Relaxed surfaces of BiOS (Cmce)

Miller indices refer to the conventional cell with roughly a = 12.9 Å, b = 5.8 Å, c = 5.8 Å. A slab's termination, or an adsorbate's site, needn't be the most stable one. Unless it was free, the lattice is the bulk crystal's, which may come from another functional.

A (310) slab (12 Bi, 12 O and 12 S atoms), relaxed in r2SCAN+rVV10:
36
Lattice="5.7817 0 0 0 10.8517 0 0 0 23.9848" pbc="T T F"
S 3.714 10.799 7.186
Bi 2.935 2.778 7.661
O 4.361 4.662 7.779
O 1.653 4.573 8.034
S 2.23 9.636 8.044
Bi 2.928 6.284 8.066
S 5.06 8.313 8.894
Bi 0.013 0.195 9.213
O 1.472 2.114 9.194
O 4.204 2.417 9.352
Bi 5.757 4.19 9.438
S 0.672 7.142 9.863
S 3.579 5.955 10.66
O 4.203 0.01 10.922
Bi 2.919 9.027 10.909
Bi 2.861 1.766 11.074
O 1.383 10.698 11.174
S 2.091 4.865 11.556
S 4.982 3.583 12.429
O 4.274 8.602 12.811
Bi 5.752 6.682 12.911
O 1.312 8.437 13.062
Bi 0.028 10.272 13.076
S 0.688 2.493 13.325
S 3.563 1.305 14.122
Bi 2.867 4.257 14.547
O 1.313 6.031 14.632
O 4.362 6.334 14.791
Bi 2.904 8.253 14.772
S 2.169 0.135 15.091
Bi 0.037 2.163 15.919
S 5.121 9.664 15.94
O 4.544 3.875 15.951
O 1.47 3.786 16.206
Bi 0.045 5.67 16.324
S 0.824 8.5 16.799

A (100) slab (8 Bi, 8 O and 8 S atoms), relaxed in r2SCAN+rVV10:
24
Lattice="5.7817 0 0 0 5.807 0 0 0 27.4039" pbc="T T F"
S 4.854 0.612 7.098
S 3.45 2.176 7.272
Bi 5.457 2.704 9.042
Bi 3.057 5.717 9.059
O 4.367 1.278 10.234
O 4.23 4.232 10.205
O 1.664 0.86 10.566
O 1.123 3.743 10.562
Bi 2.665 2.521 11.598
Bi 0.059 5.374 11.564
S 3.547 0.499 13.635
S 0.708 1.95 13.621
S 5.033 3.402 13.646
S 2.09 4.854 13.66
Bi 2.74 2.47 15.716
Bi 0.133 5.424 15.683
O 1.675 0.839 16.719
O 1.134 3.763 16.715
O 4.213 4.181 17.047
O 4.35 1.329 17.076
Bi 5.522 2.813 18.222
Bi 3.122 5.608 18.239
S 5.129 5.08 20.009
S 3.726 3.516 20.183

A (401) slab (16 Bi, 16 O and 16 S atoms), relaxed in r2SCAN+rVV10:
48
Lattice="5.807 0 0 -2.9035 13.2513 0 0 0 25.0396" pbc="T T F"
Bi 2.894 9.923 7.421
S 0.307 0.008 7.508
O -1.575 8.157 7.685
O 1.558 8.188 7.751
S 3.563 1.962 7.931
Bi 2.871 6.448 8.037
Bi -0.288 12.602 8.468
S 2.173 3.277 8.632
O -1.433 10.543 8.902
S -0.743 4.627 8.968
O 1.529 10.5 9.027
Bi -0.014 8.718 9.238
Bi -0.078 1.538 9.708
S 0.679 5.777 9.857
O -1.224 13.152 10.309
O 1.597 13.082 10.52
S 3.564 6.92 10.596
Bi 2.784 11.232 10.706
S 2.212 8.213 11.421
Bi 2.864 4.005 11.539
O 4.245 2.277 11.821
O 1.473 2.251 11.859
Bi 2.935 0.496 12.057
S -0.8 9.506 12.229
S 0.8 10.674 12.811
Bi -0.032 6.433 12.982
O 1.43 4.679 13.181
O 4.466 4.652 13.218
Bi 0.04 2.924 13.5
S -2.212 11.968 13.619
Bi 3.023 8.949 14.334
S 5.146 0.01 14.443
O 4.21 7.099 14.52
O 1.224 7.029 14.73
S 2.225 1.153 15.183
Bi 2.982 5.392 15.332
Bi 0.014 11.463 15.801
O -1.529 9.681 16.013
S 3.646 2.302 16.072
O 1.433 9.637 16.138
S 0.731 3.652 16.408
Bi 0.288 7.579 16.572
Bi 0.032 0.481 17.002
S -0.66 4.967 17.108
O -1.558 11.993 17.289
O 1.575 12.024 17.355
S 2.596 6.922 17.531
Bi 2.913 10.258 17.619

A (111) slab (12 Bi, 12 O and 12 S atoms), relaxed in r2SCAN+rVV10:
36
Lattice="7.0934 0 0 -2.377 7.8421 0 0 0 24.9375" pbc="T T F"
Bi 0.564 2.308 7.445
Bi -0.617 6.126 7.445
S 5.071 3.669 7.461
O 1.916 0.581 7.847
O 1.035 4.596 7.764
S 5.661 0.646 8.205
S 3.949 6.573 8.577
S 4.421 3.515 9.416
O -0.06 6.305 9.517
O 1.119 2.552 9.551
Bi 2.757 0.851 9.827
Bi 1.68 4.779 9.797
Bi -0.61 2.073 11.222
Bi -1.775 5.975 11.167
O 1.224 0.307 11.393
S 2.689 7.279 11.502
O -0.071 4.306 11.568
S 3.838 2.26 12.391
S 3.218 4.216 12.547
O 0.033 2.17 13.37
S 1.99 7.04 13.435
O -1.262 6.169 13.544
Bi 0.572 4.403 13.715
Bi 1.738 0.501 13.77
Bi 5.376 1.697 15.14
Bi 4.299 5.625 15.11
O 0.023 0.171 15.42
O -1.156 3.924 15.387
S 2.635 2.962 15.522
S 0.73 7.745 16.361
S 1.395 5.83 16.733
O 5.14 5.895 17.09
O 6.021 1.88 17.173
Bi 0.579 0.35 17.492
S 1.985 2.807 17.477
Bi -0.601 4.168 17.493

A (311) slab (16 Bi, 16 O and 16 S atoms), relaxed in r2SCAN+rVV10:
48
Lattice="8.1944 0 0 -2.0217 8.9251 0 0 0 24.9249" pbc="T T F"
S 4.018 7.492 7.073
O -0.053 2.683 7.463
O 4.038 2.749 7.658
Bi 4.107 0.514 7.932
Bi -0.107 0.53 7.958
S -1.059 6.539 8.148
S 0.999 6.624 8.055
Bi 2.036 3.513 8.203
Bi 6.146 3.557 8.184
O 6.134 1.365 8.732
S 4.078 6.185 8.68
O 1.94 1.345 8.814
O 4.127 0.071 10.077
O 8.07 0.028 10.18
S -0.133 4.36 10.269
Bi 2.041 6.715 10.682
S 2.99 3.795 10.835
S 5.046 3.795 10.788
Bi 6.214 6.662 10.802
Bi 1.96 0.82 11.01
Bi 6.074 0.784 11.106
O 0.003 7.589 11.429
S -0.024 3.026 11.838
O 3.911 7.621 11.756
S 4.032 1.639 13.087
O 6.269 5.97 13.168
O 1.983 6.002 13.496
Bi 6.128 3.881 13.819
Bi 2.048 3.846 13.915
S 1.017 0.871 14.09
S 7.156 0.871 14.137
Bi 3.966 6.929 14.123
Bi -0.055 6.876 14.242
S 4.141 0.306 14.656
O 4.132 4.638 14.745
O -0.12 4.595 14.848
O 2.067 3.32 16.111
O 6.068 3.301 16.193
S 6.102 7.405 16.244
Bi 6.056 1.109 16.741
Bi 1.972 1.153 16.722
S 3.045 7.052 16.777
S 0.987 6.966 16.87
Bi 4.114 4.136 16.967
Bi -0.1 4.152 16.993
O -0.031 1.917 17.267
O 4.06 1.983 17.462
S 6.163 6.099 17.852

A (201) slab (24 Bi, 24 O and 24 S atoms), relaxed in r2SCAN+rVV10:
72
Lattice="9.1512 0 0 3.6849 11.014 0 0 0 28.4876" pbc="T T F"
S 4.421 5.149 7.603
S 5.603 3.61 8.296
Bi 10.83 8.849 8.777
Bi 8.87 3.101 8.862
O 3.636 9.617 8.893
O 1.736 3.931 9.027
S 5.705 0.29 9.089
Bi 4.958 7.313 9.09
O 0.957 1.379 9.236
Bi 3.074 2.124 9.217
S 7.599 5.786 9.206
O 2.784 7.062 9.258
S 6.928 1.407 10.33
S 8.884 7.015 10.281
Bi 2.253 5.443 10.607
Bi 4.225 10.765 10.655
O 4.668 6.072 10.897
O 2.812 0.589 11.039
O 3.663 3.235 10.977
Bi 5.811 4.1 10.996
O 5.61 8.847 10.972
Bi 7.7 9.676 11.335
S 8.779 3.821 11.446
S 10.702 9.376 11.425
S 9.406 2.26 12.627
S 11.298 7.767 12.55
Bi 5.156 7.479 12.825
Bi 3.27 1.928 12.86
O 4.609 0.016 13.171
O 5.579 2.76 13.216
O 7.364 8.392 13.161
O 6.462 5.661 13.298
Bi 6.762 0.839 13.473
Bi 8.615 6.268 13.577
S 2.065 4.582 13.767
S 3.911 10.077 13.786
S 1.578 0.334 14.702
S 3.424 5.828 14.72
Bi 6.025 4.142 14.911
Bi 7.878 9.572 15.015
O 8.178 4.749 15.189
O 7.276 2.018 15.327
O 9.061 7.65 15.272
O 10.031 10.394 15.317
Bi 11.37 8.482 15.628
Bi 9.484 2.931 15.663
S 3.342 2.643 15.937
S 5.235 8.15 15.861
S 5.861 6.589 17.041
S 3.939 1.034 17.063
Bi 6.94 0.734 17.153
O 11.829 9.821 17.449
O 9.031 1.563 17.515
Bi 8.829 6.31 17.491
O 10.977 7.175 17.511
O 9.972 4.339 17.59
Bi 4.949 10.659 17.833
Bi 3.236 4.967 17.881
S 5.756 3.395 18.206
S 7.712 9.003 18.158
O 2.705 3.348 19.23
S 7.041 4.624 19.281
Bi 11.566 8.286 19.271
O 4.532 9.032 19.252
Bi 9.682 3.097 19.398
S 8.935 10.121 19.399
O 3.753 6.48 19.46
O 1.853 0.793 19.594
Bi 5.77 7.309 19.625
Bi 3.81 1.562 19.711
S 9.037 6.801 20.191
S 10.219 5.261 20.885
